Relaxed point defects in COAl2 (Pna21)

Each is one defect in a periodic cell, named by the atoms that it adds and removes. Nearby atoms may have rearranged, and its site needn't be the most stable one. Unless it was free, the lattice is the bulk crystal's, which may come from another functional.

One interstitial O atom (Al32C16O17, charge -2), loosely relaxed in r2SCAN:
65
Lattice="-5.6028 -6.2586 5.0728 5.6028 -6.2586 5.0728 -5.6028 6.2586 5.0728" pbc="T T T"
O -0.365 -0.801 2.468
Al -0.443 -3.916 4.291
Al -3.285 0.905 4.283
Al -0.357 -0.763 4.366
O -2.265 -4.002 4.7
Al -3.018 -2.273 4.702
C -2.162 -0.489 4.752
O 0.431 -5.48 5.019
C 0.53 -2.373 4.985
C -4.998 3.934 5.019
O -5.126 -5.485 5.062
O 3.271 -3.89 5.052
C -4.924 -2.349 5.13
O -5.094 0.756 5.076
O -2.365 2.42 5.08
O -2.031 -2.335 6.387
Al -2.232 -0.588 6.714
Al -0.193 -2.443 6.777
Al -5.094 3.873 6.925
Al -2.316 -6.981 6.999
Al -5.133 -5.445 6.981
Al 0.384 -5.417 6.984
Al 3.223 -3.923 6.983
Al -5.102 0.771 6.989
Al -2.337 2.307 7.013
Al 0.481 -8.656 7.095
Al 3.265 -6.98 7.087
Al -5.172 -2.459 7.067
Al -2.46 -3.852 7.291
C -6.092 2.322 7.448
C 2.183 -5.422 7.453
O -3.22 -8.624 7.612
O 2.385 -8.612 7.624
C -3.364 -5.522 7.631
C -6.197 -3.995 7.599
O -6.02 -0.794 7.639
O -0.445 -0.708 7.577
C -3.305 0.742 7.59
O -0.422 -7.052 7.66
C -0.611 -4.033 7.748
O -3.648 -2.631 8.003
Al -6.055 -3.875 9.525
Al -8.807 -2.241 9.491
Al -0.445 -0.841 9.514
Al -8.815 0.737 9.459
Al -3.212 0.704 9.542
Al -0.389 -10.116 9.57
Al -3.229 -8.562 9.558
Al -0.364 -7.108 9.574
Al -3.212 -5.525 9.562
Al -0.444 -3.868 9.626
Al -6.046 -0.849 9.581
Al -3.326 -2.293 9.702
C -2.184 -7.065 10.124
O -5.088 -5.466 10.156
O -2.38 -3.918 10.213
C -2.221 -0.803 10.2
C -7.835 -0.745 10.161
C -5.128 -2.354 10.278
Al -2.324 -7.037 12.047
Al -5.124 -5.421 12.087
Al -2.356 -3.959 12.142
C -3.336 -5.523 12.618
O -2.989 -8.594 12.73
C -6.145 -3.928 12.729

One interstitial O atom (Al32C16O17, charge -1, atomic moments summing to 0.6 μB), loosely relaxed in r2SCAN:
65
Lattice="-5.6028 -6.2586 5.0728 5.6028 -6.2586 5.0728 -5.6028 6.2586 5.0728" pbc="T T T"
O -0.381 -0.797 2.464
Al -0.315 -0.773 4.35
Al -0.453 -3.923 4.364
Al -3.359 0.921 4.419
Al -3.071 -2.303 4.619
C -2.173 -0.536 4.714
O -2.304 -4.036 4.88
C 0.543 -2.366 4.984
C -5.011 3.907 5.029
O -5.132 -5.495 5.065
O 0.471 -5.493 5.055
O 3.246 -3.912 5.078
C -4.939 -2.347 5.121
O -5.143 0.769 5.093
O -2.36 2.396 5.093
O -1.96 -2.21 6.306
Al -0.123 -2.399 6.783
Al -2.234 -0.556 6.809
Al -5.104 3.855 6.945
Al -2.324 -6.985 6.995
Al 3.27 -7.008 7.041
Al -5.127 -5.441 6.982
Al 0.41 -5.448 7.011
Al 3.228 -3.942 7.019
Al -5.156 0.788 7.012
Al -2.336 2.342 7.018
Al 0.478 -8.66 7.08
Al -2.441 -3.849 7.094
Al -5.165 -2.449 7.059
C -6.122 2.333 7.523
O -3.224 -8.616 7.617
O 2.392 -8.629 7.639
C -3.35 -5.501 7.602
C 2.218 -5.468 7.58
C -6.186 -3.986 7.6
O -6.019 -0.794 7.642
O -0.436 -0.679 7.592
C -3.337 0.786 7.561
O -0.42 -7.055 7.655
C -0.603 -4.014 7.673
O -3.585 -2.597 7.914
Al -3.201 -5.518 9.522
Al -6.04 -3.871 9.522
Al -8.816 -2.259 9.494
Al -0.433 -0.839 9.53
Al -8.822 0.708 9.483
Al -3.217 0.712 9.51
Al -0.396 -10.124 9.576
Al -3.224 -8.565 9.565
Al -0.388 -7.116 9.573
Al -0.474 -3.857 9.561
Al -3.304 -2.309 9.639
Al -6.034 -0.862 9.583
C -2.197 -7.059 10.129
O -5.098 -5.469 10.154
O -2.355 -3.919 10.19
C -7.826 -0.777 10.157
C -2.232 -0.796 10.167
C -5.091 -2.365 10.257
Al -2.337 -7.042 12.054
Al -5.11 -5.4 12.094
Al -2.351 -3.972 12.111
C -3.328 -5.514 12.642
O -3.028 -8.61 12.725
C -6.15 -3.92 12.733

One interstitial C atom (Al32C17O16, charge +2), loosely relaxed in r2SCAN:
65
Lattice="-5.6028 -6.2586 5.0728 5.6028 -6.2586 5.0728 -5.6028 6.2586 5.0728" pbc="T T T"
O -0.437 -0.793 2.553
Al -0.399 -3.879 4.43
Al -3.022 -2.364 4.393
Al -0.415 -0.853 4.482
Al -3.26 0.73 4.456
C -5.12 -2.043 4.832
O -2.273 -3.945 5.041
O -5.171 -5.53 5.053
O 0.472 -5.488 5.065
O 3.277 -3.914 5.07
C 0.59 -2.366 5.071
C -2.24 -0.798 5.065
O -5.146 0.798 5.073
O -2.355 2.33 5.099
C -5.013 3.902 5.069
C -4.704 -2.959 5.592
Al -2.395 -7 6.94
Al 3.292 -6.973 7.007
Al -5.17 -5.442 7.009
Al 0.457 -5.387 6.967
Al -2.364 -3.971 7.001
Al 3.21 -3.972 7.022
Al 0.466 -2.396 6.995
Al -2.319 -0.75 7.002
Al -5.15 0.822 7.012
Al -2.373 2.308 7.022
Al -5.142 3.862 6.987
O -0.449 -7.012 7.491
O -3.238 -8.61 7.607
O 2.343 -8.631 7.59
C -3.372 -5.481 7.6
C 2.225 -5.497 7.611
C -6.218 -3.973 7.644
C -0.564 -3.917 7.608
O -6.011 -0.794 7.629
O -0.441 -0.776 7.614
C -3.342 0.768 7.594
C -6.151 2.342 7.594
Al -5.062 -2.448 7.678
O -3.154 -2.344 7.701
Al -0.557 -6.784 9.332
Al -0.557 -10.322 9.504
Al -3.224 -8.551 9.529
Al -3.277 -5.518 9.528
Al -0.43 -3.835 9.527
Al -8.831 -2.314 9.53
Al -0.419 -0.872 9.548
Al -8.839 0.709 9.5
Al -3.259 0.712 9.514
Al -6.129 -3.964 9.576
Al -3.126 -2.301 9.614
Al -6.054 -0.776 9.569
C -5.025 -2.378 9.96
C -2.225 -7.034 10.128
C -7.842 -0.799 10.114
O -5.172 -5.498 10.177
O -2.341 -3.914 10.164
C -2.206 -0.751 10.166
Al -5.138 -2.373 11.948
Al -2.315 -7.024 12.063
Al -5.151 -5.439 12.1
Al -2.339 -4.006 12.073
O -3.234 -8.624 12.673
C -3.351 -5.504 12.657
C -6.137 -3.861 12.67

One interstitial C atom (Al32C17O16, charge +4), loosely relaxed in r2SCAN:
65
Lattice="-5.6028 -6.2586 5.0728 5.6028 -6.2586 5.0728 -5.6028 6.2586 5.0728" pbc="T T T"
O -0.446 -0.748 2.52
Al -3.139 -2.392 4.402
Al -3.249 0.706 4.426
Al -0.432 -3.883 4.46
Al -0.448 -0.884 4.455
O -5.194 -5.552 4.936
O 3.252 -3.965 4.921
C -5.087 -2.501 4.884
C -2.276 -0.842 5.028
O -2.362 2.307 5.046
C -5.018 3.83 5.048
O 0.463 -5.503 5.1
O -2.396 -3.955 5.07
C 0.572 -2.371 5.076
O -5.131 0.686 5.062
C -5.55 -3.062 5.965
Al -5.132 -5.54 6.868
Al 3.181 -3.929 6.868
Al -2.406 -7.014 7.008
Al 3.3 -6.993 6.992
Al 0.497 -5.41 7.018
Al -2.366 -4.007 7.005
C -6.033 -3.716 7.02
Al 0.44 -2.444 6.988
Al -2.356 -0.798 6.959
Al -5.172 0.793 7.018
Al -2.507 2.275 7.008
Al -5.166 3.828 6.965
O -3.263 -8.642 7.606
O 2.323 -8.639 7.568
O -0.337 -7.075 7.59
C -3.416 -5.482 7.604
C 2.322 -5.451 7.576
C -0.571 -3.962 7.599
O -0.465 -0.835 7.6
C -3.369 0.703 7.584
C -6.163 2.323 7.614
O -3.206 -2.388 7.668
O -6.045 -0.797 7.696
Al -5.032 -2.335 7.994
Al -0.599 -10.386 9.225
Al -3.258 -8.568 9.508
Al -0.46 -7.044 9.473
Al -3.262 -5.56 9.517
Al -0.43 -3.936 9.515
Al -8.831 -2.332 9.516
Al -0.435 -0.948 9.519
Al -8.844 0.682 9.493
Al -3.295 0.665 9.498
Al -3.065 -2.358 9.632
Al -6.11 -0.726 9.637
C -5.026 -2.375 9.956
C -2.214 -7.082 10.101
O -5.185 -5.537 10.142
O -2.344 -3.968 10.167
C -7.875 -0.82 10.183
C -2.21 -0.78 10.155
Al -6.124 -3.952 10.309
Al -2.31 -7.044 12.033
Al -5.059 -2.327 12.004
Al -5.111 -5.611 12.069
Al -2.34 -4.04 12.077
C -6.156 -3.941 12.368
O -3.169 -8.645 12.665
C -3.343 -5.544 12.654

One interstitial C atom (Al32C17O16, charge -2), loosely relaxed in r2SCAN:
65
Lattice="-5.6028 -6.2586 5.0728 5.6028 -6.2586 5.0728 -5.6028 6.2586 5.0728" pbc="T T T"
O -0.543 -0.824 2.512
Al -0.314 -3.806 4.309
Al -3.168 -2.266 4.424
Al -3.263 0.765 4.416
Al -0.415 -0.787 4.47
Al -3.117 -5.403 4.651
O -2.022 -3.669 4.847
C -5.001 -2.399 4.97
C -5.051 3.952 5.017
O 0.46 -5.451 5.056
O 3.207 -3.88 5.079
C 0.603 -2.301 5.058
C -2.232 -0.714 5.054
O -5.133 0.763 5.067
O -2.425 2.364 5.086
C -3.703 -4.709 6.402
Al -4.757 -3.046 6.768
Al -5.327 -5.506 6.92
Al -2.197 -3.807 6.858
Al -5.132 3.915 6.934
Al -2.319 -7.06 7.023
Al 3.212 -7.014 6.953
Al 0.425 -5.433 6.987
Al 3.227 -3.939 7.02
Al 0.481 -2.374 6.987
Al -2.368 -0.703 6.978
Al -5.171 0.797 7.018
Al -2.399 2.286 7.003
C -6.11 2.382 7.475
O -3.243 -8.656 7.627
O 2.367 -8.598 7.589
O -0.419 -7.039 7.642
C 2.224 -5.48 7.566
C -0.51 -3.905 7.636
O -3.124 -2.304 7.648
O -0.474 -0.782 7.591
C -3.375 0.784 7.623
C -3.442 -5.652 7.679
C -6.225 -3.946 7.674
O -6.154 -0.602 7.678
Al -0.507 -10.159 9.468
Al -3.269 -5.53 9.548
Al -3.284 -2.342 9.535
Al -6.025 -0.857 9.493
Al -0.571 -0.872 9.511
Al -3.261 0.716 9.54
Al -3.209 -8.515 9.566
Al -0.41 -7.11 9.595
Al -6.078 -3.873 9.563
Al -0.46 -3.873 9.58
Al -8.84 -2.242 9.55
O -0.109 -11.796 10.098
C -2.347 -0.851 10.135
C -2.21 -7.011 10.189
O -5.155 -5.476 10.237
O -2.369 -3.923 10.17
C -5.058 -2.372 10.152
C -7.784 -0.8 10.182
Al -2.306 -6.944 12.132
Al -2.357 -3.962 12.122
Al -5.153 -2.392 12.068
Al -5.159 -5.411 12.154
C -6.205 -3.89 12.626
O -3.253 -8.585 12.692
C -3.37 -5.448 12.802

One interstitial C atom (Al32C17O16, charge -4), loosely relaxed in r2SCAN:
65
Lattice="-5.6028 -6.2586 5.0728 5.6028 -6.2586 5.0728 -5.6028 6.2586 5.0728" pbc="T T T"
Al 0.532 -2.271 1.868
O -0.602 -0.815 2.496
Al -0.308 -3.783 4.332
Al -3.173 -2.262 4.441
Al -0.414 -0.759 4.439
Al -3.255 0.781 4.373
O -2.095 -3.715 4.497
Al -3.031 -5.374 4.653
C -5.025 -2.396 4.941
C -2.225 -0.686 5
C -5.03 3.994 5.015
O 0.457 -5.438 5.056
O 3.19 -3.868 5.072
C 0.585 -2.274 5.085
O -5.101 0.756 5.077
O -2.436 2.372 5.065
C -3.651 -4.731 6.384
Al -4.735 -3.035 6.74
Al 3.184 -7.045 6.906
Al -5.342 -5.505 6.881
Al -2.363 -0.671 6.911
Al 0.471 -8.656 7.017
Al -2.299 -7.127 6.953
Al 0.391 -5.417 6.989
Al 3.217 -3.936 6.997
Al 0.419 -2.385 7.006
Al -5.111 0.818 7.026
Al -2.368 2.282 6.985
Al -7.864 2.29 7.282
O -3.25 -2.118 7.439
C 2.211 -5.485 7.519
Al -2.448 -3.901 7.531
C -5.963 2.418 7.509
O -3.179 -8.686 7.639
O 2.346 -8.576 7.597
O -0.435 -7.034 7.642
C -3.547 -5.877 7.579
C -6.228 -3.93 7.644
O -0.485 -0.775 7.579
C -3.323 0.8 7.62
C -0.545 -3.915 7.693
O -6.134 -0.574 7.651
Al -0.519 -10.155 9.455
Al -3.249 -5.371 9.469
Al -6.012 -3.846 9.528
Al -3.287 -2.572 9.527
Al -8.832 -2.225 9.518
Al -5.99 -0.861 9.471
Al -0.602 -0.874 9.503
Al -3.254 0.665 9.522
Al -3.221 -8.488 9.563
Al -0.431 -7.097 9.599
Al -0.471 -3.854 9.69
O -0.212 -11.784 10.138
C -2.391 -0.953 10.085
C -7.745 -0.81 10.13
C -2.239 -6.958 10.154
O -5.161 -5.456 10.218
C -5.065 -2.343 10.196
O -2.176 -3.993 10.53
Al -2.31 -6.924 12.099
Al -5.124 -5.415 12.133
C -6.18 -3.91 12.619
O -3.265 -8.599 12.671
C -3.372 -5.488 12.836

One interstitial C atom (Al32C17O16, charge +1, atomic moments summing to 0.5 μB), loosely relaxed in r2SCAN:
65
Lattice="-5.6028 -6.2586 5.0728 5.6028 -6.2586 5.0728 -5.6028 6.2586 5.0728" pbc="T T T"
O -0.433 -0.791 2.549
Al -0.412 -3.873 4.431
Al -3.102 -2.338 4.449
Al -0.413 -0.85 4.471
Al -3.267 0.731 4.455
C -5.187 -2.13 4.77
O -5.173 -5.583 5.031
O -2.272 -3.931 5.035
O 0.468 -5.485 5.063
O 3.296 -3.905 5.065
C 0.596 -2.364 5.062
C -2.234 -0.788 5.074
O -5.15 0.817 5.07
O -2.368 2.337 5.098
C -5.016 3.891 5.064
C -4.718 -3.031 5.63
Al -2.384 -6.99 6.941
Al 3.291 -6.973 7.02
Al -5.171 -5.403 6.968
Al 0.447 -5.393 6.968
Al 3.223 -3.97 7.017
Al -2.379 -3.949 6.989
Al 0.461 -2.401 6.986
Al -2.315 -0.743 7.011
Al -5.15 0.824 7.007
Al -2.373 2.299 7.015
Al -5.144 3.863 6.983
O -0.456 -7.007 7.499
O -3.23 -8.608 7.604
O 2.345 -8.624 7.614
C -3.375 -5.472 7.587
C 2.221 -5.489 7.609
C -0.571 -3.916 7.595
Al -5.034 -2.458 7.597
O -6.006 -0.794 7.623
O -0.441 -0.789 7.613
C -3.347 0.769 7.603
C -6.15 2.341 7.593
C -6.224 -3.969 7.679
O -3.122 -2.327 7.744
Al -0.526 -6.841 9.366
Al -0.48 -10.233 9.482
Al -3.209 -8.548 9.533
Al -3.274 -5.508 9.514
Al -0.436 -3.844 9.517
Al -8.833 -2.312 9.527
Al -8.86 0.715 9.512
Al -3.24 0.725 9.524
Al -6.115 -3.949 9.602
Al -3.135 -2.292 9.633
Al -0.425 -0.878 9.55
Al -6.045 -0.789 9.563
C -5.02 -2.372 9.997
C -2.23 -7.014 10.127
C -7.84 -0.795 10.11
O -5.154 -5.509 10.166
O -2.341 -3.91 10.168
C -2.207 -0.75 10.183
Al -5.146 -2.382 11.984
Al -2.314 -7.017 12.059
Al -5.143 -5.459 12.09
Al -2.345 -3.997 12.09
C -6.141 -3.907 12.619
O -3.238 -8.621 12.666
C -3.347 -5.505 12.666

One interstitial C atom (Al32C17O16, charge +3, atomic moments summing to 0.5 μB), loosely relaxed in r2SCAN:
65
Lattice="-5.6028 -6.2586 5.0728 5.6028 -6.2586 5.0728 -5.6028 6.2586 5.0728" pbc="T T T"
O -0.445 -0.763 2.523
Al -3.197 -2.376 4.42
Al -3.256 0.696 4.429
Al -0.444 -3.876 4.463
Al -0.448 -0.888 4.452
C -5.122 -2.563 4.816
O -5.181 -5.545 4.935
O 3.259 -3.963 4.916
C -2.271 -0.845 5.034
O -2.376 2.306 5.031
C -5.025 3.832 5.044
O 0.458 -5.498 5.098
O -2.394 -3.945 5.07
C 0.577 -2.372 5.075
O -5.138 0.683 5.068
C -5.46 -2.926 6.093
Al -5.153 -5.516 6.871
Al 3.217 -3.956 6.871
Al -2.4 -7.019 7.007
Al 3.298 -6.999 6.996
Al 0.491 -5.421 7.017
Al -2.366 -4.006 7.012
C -6.042 -3.75 7.033
Al 0.449 -2.453 6.988
Al -2.352 -0.805 6.965
Al -5.186 0.793 7.026
Al -2.501 2.26 6.996
Al -5.165 3.833 6.964
O -3.259 -8.65 7.603
O 2.322 -8.642 7.565
O -0.352 -7.083 7.581
C -3.415 -5.49 7.593
C 2.311 -5.463 7.58
C -0.566 -3.968 7.599
O -0.46 -0.84 7.599
C -3.378 0.695 7.583
C -6.167 2.332 7.613
O -3.164 -2.39 7.707
O -6.083 -0.754 7.728
Al -5.047 -2.329 7.959
Al -0.553 -10.338 9.224
Al -3.246 -8.575 9.514
Al -0.436 -7.095 9.487
Al -3.258 -5.562 9.506
Al -0.431 -3.945 9.517
Al -8.835 -2.334 9.508
Al -0.43 -0.931 9.52
Al -8.855 0.688 9.498
Al -3.282 0.67 9.499
Al -3.072 -2.349 9.632
Al -6.114 -0.728 9.638
C -5.023 -2.36 9.956
C -2.208 -7.078 10.1
O -5.172 -5.542 10.121
O -2.347 -3.965 10.168
C -7.883 -0.821 10.18
C -2.204 -0.778 10.161
Al -6.12 -3.947 10.262
Al -2.312 -7.042 12.035
Al -5.073 -2.346 12.004
Al -5.119 -5.604 12.057
Al -2.347 -4.034 12.082
C -6.169 -3.962 12.332
O -3.171 -8.655 12.658
C -3.35 -5.543 12.653

One interstitial C atom (Al32C17O16, charge -1, atomic moments summing to 0.5 μB), loosely relaxed in r2SCAN:
65
Lattice="-5.6028 -6.2586 5.0728 5.6028 -6.2586 5.0728 -5.6028 6.2586 5.0728" pbc="T T T"
O -0.488 -0.806 2.526
Al -0.324 -3.815 4.325
Al -3.185 -2.256 4.412
Al -3.266 0.767 4.418
Al -0.428 -0.806 4.492
Al -3.124 -5.428 4.643
O -2.053 -3.681 4.898
C -5.002 -2.41 4.979
C -5.048 3.948 5.014
O 0.458 -5.454 5.053
O 3.214 -3.88 5.078
C 0.598 -2.311 5.069
C -2.24 -0.719 5.054
O -5.136 0.765 5.066
O -2.418 2.362 5.082
C -3.692 -4.786 6.47
Al -2.179 -3.756 6.809
Al -4.785 -3.003 6.793
Al 3.205 -7.017 6.949
Al -5.416 -5.473 6.921
Al -5.136 3.896 6.929
Al -2.272 -7.093 7.014
Al 0.428 -5.437 6.982
Al 3.212 -3.932 7.018
Al 0.484 -2.376 7.001
Al -2.367 -0.688 6.978
Al -5.178 0.801 7.016
Al -2.408 2.289 7
C -6.126 2.382 7.493
O -3.254 -8.637 7.625
O 2.367 -8.6 7.588
O -0.413 -7.045 7.641
C 2.226 -5.481 7.565
C -0.523 -3.915 7.631
O -3.13 -2.32 7.618
O -0.471 -0.776 7.592
C -3.382 0.789 7.622
C -3.385 -5.627 7.667
C -6.237 -3.924 7.68
O -6.146 -0.618 7.662
Al -0.516 -10.147 9.454
Al -3.267 -2.337 9.531
Al -8.837 -2.249 9.546
Al -6.017 -0.86 9.483
Al -0.548 -0.86 9.512
Al -3.266 0.72 9.538
Al -3.214 -8.522 9.571
Al -0.405 -7.112 9.598
Al -3.287 -5.526 9.587
Al -6.089 -3.866 9.576
Al -0.459 -3.875 9.57
O -0.056 -11.773 10.118
C -5.042 -2.372 10.141
C -2.325 -0.839 10.128
C -2.212 -7.009 10.175
O -5.152 -5.485 10.22
O -2.371 -3.927 10.159
C -7.777 -0.807 10.176
Al -2.305 -6.948 12.126
Al -5.162 -5.414 12.149
Al -2.362 -3.965 12.117
Al -5.146 -2.394 12.056
C -6.208 -3.889 12.612
O -3.255 -8.585 12.688
C -3.373 -5.451 12.8

One interstitial C atom (Al32C17O16, charge -3, atomic moments summing to 0.4 μB), loosely relaxed in r2SCAN:
65
Lattice="-5.6028 -6.2586 5.0728 5.6028 -6.2586 5.0728 -5.6028 6.2586 5.0728" pbc="T T T"
O -0.537 -0.811 2.508
Al -0.325 -3.806 4.291
Al -3.175 -2.28 4.427
Al -3.257 0.767 4.389
O -2.1 -3.729 4.473
Al -0.42 -0.785 4.456
Al -3.046 -5.371 4.63
C -5.019 -2.391 4.947
C -2.233 -0.713 5.021
C -5.027 3.997 5.016
O 0.452 -5.441 5.056
O 3.194 -3.877 5.071
C 0.579 -2.308 5.069
O -5.106 0.746 5.074
O -2.427 2.367 5.067
C -3.648 -4.685 6.362
Al -4.743 -3.014 6.747
Al 3.206 -7.025 6.931
Al -5.309 -5.486 6.889
Al -2.364 -0.687 6.939
Al -5.096 3.945 6.928
Al -2.295 -7.092 6.98
Al 0.403 -5.416 6.994
Al 3.226 -3.94 7.004
Al 0.433 -2.389 7
Al -5.127 0.79 7.015
Al -2.383 2.289 6.987
Al -7.911 2.288 7.22
C -6.015 2.387 7.447
C 2.218 -5.481 7.538
Al -2.388 -3.92 7.463
O -3.219 -8.656 7.626
O 2.348 -8.577 7.58
O -0.43 -7.033 7.639
C -3.454 -5.731 7.63
C -6.218 -3.932 7.646
O -3.22 -2.169 7.578
O -0.487 -0.781 7.58
C -3.34 0.794 7.622
C -0.526 -3.909 7.715
O -6.143 -0.597 7.658
Al -0.516 -10.154 9.46
Al -3.262 -5.44 9.542
Al -6.044 -3.855 9.534
Al -3.293 -2.45 9.534
Al -8.831 -2.227 9.523
Al -6.008 -0.858 9.481
Al -0.584 -0.862 9.507
Al -3.258 0.688 9.533
Al -3.225 -8.509 9.564
Al -0.425 -7.101 9.589
Al -0.447 -3.86 9.701
O -0.158 -11.781 10.127
C -2.366 -0.902 10.114
C -2.232 -6.99 10.159
O -5.158 -5.472 10.214
C -5.07 -2.356 10.178
C -7.763 -0.799 10.151
O -2.267 -3.968 10.391
Al -2.311 -6.946 12.104
Al -5.149 -5.418 12.138
Al -5.138 -2.392 12.079
C -6.193 -3.898 12.62
O -3.26 -8.599 12.672
C -3.383 -5.495 12.801

One interstitial Al atom (Al33C16O16, charge +3), loosely relaxed in r2SCAN:
65
Lattice="-5.6028 -6.2586 5.0728 5.6028 -6.2586 5.0728 -5.6028 6.2586 5.0728" pbc="T T T"
O -0.48 -0.786 2.456
Al 0.295 -4.045 3.898
Al -0.333 -0.772 4.351
Al 2.432 -5.553 4.516
Al -3.236 -5.479 4.478
Al -3.368 -2.3 4.452
Al -3.205 0.671 4.469
C -5.001 3.938 4.783
C 0.564 -2.427 4.932
O -5.15 0.763 4.972
O 0.544 -5.499 5.052
O -5.164 -5.441 5.109
O 3.249 -3.911 5.106
C -5.108 -2.291 5.097
O -2.353 2.3 5.107
O -2.549 -3.831 5.228
C -2.124 -0.954 5.182
Al -1.094 -2.761 5.744
Al -5.215 0.738 6.839
Al -5.134 3.939 6.768
Al 0.403 -8.624 7.005
Al -2.352 -6.992 7.003
Al 3.215 -7.01 6.969
Al -5.211 -5.403 7.011
Al 0.401 -5.383 6.976
Al 3.241 -3.975 7.035
Al -5.216 -2.374 7.013
Al -2.378 2.316 7.028
Al -2.406 -0.695 7.149
Al -2.612 -4.038 7.211
C -6.13 2.367 7.285
O -3.285 -8.605 7.538
C -0.696 -3.792 7.492
O 2.343 -8.6 7.634
O -0.483 -6.978 7.613
C 2.21 -5.491 7.625
C -6.181 -3.909 7.638
O -6.07 -0.764 7.626
C -3.467 -5.598 7.698
O -3.337 -2.344 7.676
Al 0.587 -2.313 7.715
O -0.468 -0.701 7.669
C -3.477 0.857 7.661
Al -0.488 -7.081 9.507
Al -0.465 -10.085 9.555
Al -3.187 -8.536 9.565
Al -3.31 -5.542 9.607
Al -6.042 -3.867 9.552
Al -0.555 -3.89 9.584
Al -8.691 -2.298 9.598
Al -3.289 -2.296 9.587
Al -6.024 -0.818 9.564
Al -0.438 -0.711 9.574
O -2.411 -3.907 10.116
C -2.218 -0.824 10.134
C -2.252 -7.017 10.18
O -5.18 -5.49 10.19
C -5.069 -2.345 10.175
C -7.817 -0.722 10.167
Al -2.337 -6.975 12.096
Al -5.181 -5.385 12.12
Al -2.402 -3.94 12.088
O -3.16 -8.608 12.725
C -3.371 -5.46 12.699
C -6.2 -3.883 12.713

One interstitial Al atom (Al33C16O16, charge +2, atomic moments summing to 0.4 μB), loosely relaxed in r2SCAN:
65
Lattice="-5.6028 -6.2586 5.0728 5.6028 -6.2586 5.0728 -5.6028 6.2586 5.0728" pbc="T T T"
O -0.469 -0.791 2.499
Al 0.422 -3.959 4.046
Al -3.414 -2.3 4.41
Al -0.332 -0.752 4.395
Al -3.253 -5.494 4.461
Al -3.231 0.663 4.541
C -5.026 3.919 4.854
O -5.226 0.794 4.995
O -5.152 -5.46 5.106
O 0.541 -5.529 5.077
C -5.124 -2.271 5.103
C -2.137 -1.007 5.12
O -2.337 2.315 5.093
O -2.647 -3.856 5.236
O 3.349 -3.934 5.176
C 0.577 -2.312 5.204
Al -1.201 -2.798 5.645
Al -5.135 3.91 6.803
Al -5.213 0.787 6.886
Al 0.391 -8.619 6.997
Al -2.365 -6.999 6.991
Al 3.211 -6.985 6.966
Al -5.201 -5.423 7.018
Al 0.413 -5.398 6.973
Al -5.206 -2.36 7.019
Al -2.387 2.313 7.017
Al 3.266 -4 7.069
Al -2.358 -0.767 7.087
Al -2.623 -4.055 7.219
Al 0.606 -2.287 7.315
C -0.705 -3.797 7.439
O -3.283 -8.591 7.508
C -3.405 0.755 7.5
C -6.117 2.389 7.477
O 2.328 -8.598 7.608
O -0.491 -6.982 7.614
C -6.151 -3.912 7.644
O -6.072 -0.752 7.627
C -3.464 -5.612 7.724
C 2.204 -5.491 7.683
O -3.327 -2.364 7.681
O -0.453 -0.696 7.652
Al -0.516 -7.067 9.521
Al -0.53 -3.851 9.461
Al -3.164 0.78 9.468
Al -0.453 -10.088 9.58
Al -3.202 -8.633 9.578
Al -3.299 -5.551 9.634
Al -6.047 -3.85 9.553
Al -8.755 -2.298 9.576
Al -3.276 -2.27 9.6
Al -6.032 -0.803 9.565
Al -0.433 -0.757 9.553
O -2.37 -3.896 10.133
C -2.231 -0.762 10.119
C -2.284 -7.064 10.175
O -5.194 -5.463 10.206
C -5.066 -2.334 10.17
C -7.834 -0.733 10.15
Al -2.328 -6.984 12.09
Al -5.187 -5.364 12.131
Al -2.362 -3.936 12.105
O -3.159 -8.615 12.725
C -3.365 -5.457 12.677
C -6.207 -3.869 12.731

O in place of one C atom (Al32C15O17, charge +2), loosely relaxed in r2SCAN:
64
Lattice="-5.6028 -6.2586 5.0728 5.6028 -6.2586 5.0728 -5.6028 6.2586 5.0728" pbc="T T T"
O -0.461 -0.765 2.544
Al -3.21 -2.31 4.45
Al -0.422 -3.861 4.457
Al -0.465 -0.838 4.484
Al -3.239 0.765 4.456
O 0.463 -5.484 5.076
O -5.138 -5.449 5.075
O -2.5 -3.891 5.082
O 3.237 -3.906 5.077
O -5.024 -2.303 5.101
C 0.565 -2.333 5.069
C -2.294 -0.796 5.065
O -5.143 0.731 5.075
O -2.3 2.353 5.064
C -5.023 3.898 5.061
Al -2.365 -6.997 6.985
Al 3.259 -6.98 6.991
Al -5.151 -5.457 7.012
Al 0.455 -5.403 7.01
Al -2.386 -3.991 7.017
Al 3.206 -3.944 7
Al 0.451 -2.373 6.992
Al -2.334 -0.726 6.993
Al -5.152 0.87 7.016
Al -2.333 2.325 7.033
Al -5.155 3.874 6.99
Al -5.109 -2.34 7.12
C -6.149 -3.88 7.456
O -3.246 -8.605 7.604
O -0.373 -7.05 7.639
C -3.371 -5.501 7.646
C 2.25 -5.466 7.609
C -0.579 -3.9 7.581
O -3.279 -2.348 7.556
O -6.003 -0.773 7.571
O -0.461 -0.754 7.608
C -3.345 0.799 7.587
C -6.182 2.363 7.613
O 2.293 -8.611 7.651
Al -6.054 -3.882 9.437
Al -3.247 -8.564 9.524
Al -0.429 -7.032 9.504
Al -0.459 -3.858 9.508
Al -0.433 -0.847 9.541
Al -8.862 0.722 9.482
Al -3.258 0.726 9.512
Al -0.521 -10.17 9.638
Al -3.241 -5.555 9.567
Al -8.819 -2.292 9.552
Al -3.213 -2.314 9.554
Al -6.024 -0.812 9.551
C -2.178 -7.103 10.14
C -5.041 -2.374 10.065
C -7.823 -0.759 10.133
C -2.234 -0.784 10.135
O -5.219 -5.472 10.151
O -2.349 -3.918 10.153
Al -5.15 -2.389 11.994
Al -2.344 -7.023 12.057
Al -5.188 -5.392 12.104
Al -2.37 -3.975 12.082
C -3.372 -5.502 12.629
O -3.237 -8.61 12.69
C -6.134 -3.832 12.787
